Relaxed surfaces of LiNiO2 (C2/m)

Miller indices refer to the conventional cell with roughly a = 5.2 Å, b = 2.8 Å, c = 5.0 Å, beta = 112.0°. A slab's termination, or an adsorbate's site, needn't be the most stable one. Unless it was free, the lattice is the bulk crystal's, which may come from another functional.

A (10-1) slab (12 Li, 12 Ni and 24 O atoms), relaxed in r2SCAN:
48
Lattice="2.7643 0 0 0 11.3496 0 0 0 24.6742" pbc="T T F"
O 0 2.676 7.045
O 0 8.35 7.045
O 0 0.144 7.051
Ni 1.382 1.425 7.086
Li 1.382 4.192 7.053
O 0 5.819 7.051
Ni 1.382 7.1 7.086
Li 1.382 9.867 7.053
O 1.382 1.235 9.136
Li 0 2.805 9.127
Ni 0 5.631 9.144
O 1.382 6.909 9.136
Li 0 8.48 9.127
Ni 0 11.306 9.144
O 1.382 4.353 9.161
O 1.382 10.028 9.161
Li 1.382 1.36 11.288
O 0 2.914 11.28
Ni 1.382 4.195 11.275
O 0 5.477 11.275
Li 1.382 7.034 11.288
O 0 8.589 11.28
Ni 1.382 9.87 11.275
O 0 11.152 11.275
O 1.382 1.47 13.4
Ni 0 2.752 13.399
O 1.382 4.033 13.395
Li 0 5.587 13.387
O 1.382 7.144 13.4
Ni 0 8.427 13.399
O 1.382 9.708 13.395
Li 0 11.262 13.387
O 0 0.038 15.538
Ni 1.382 1.316 15.53
O 0 2.594 15.513
Li 1.382 4.142 15.547
O 0 5.712 15.538
Ni 1.382 6.991 15.53
O 0 8.268 15.513
Li 1.382 9.817 15.547
O 1.382 1.128 17.623
Li 0 2.755 17.621
O 1.382 4.271 17.629
Ni 0 5.522 17.588
O 1.382 6.803 17.623
Li 0 8.43 17.621
O 1.382 9.946 17.629
Ni 0 11.197 17.588
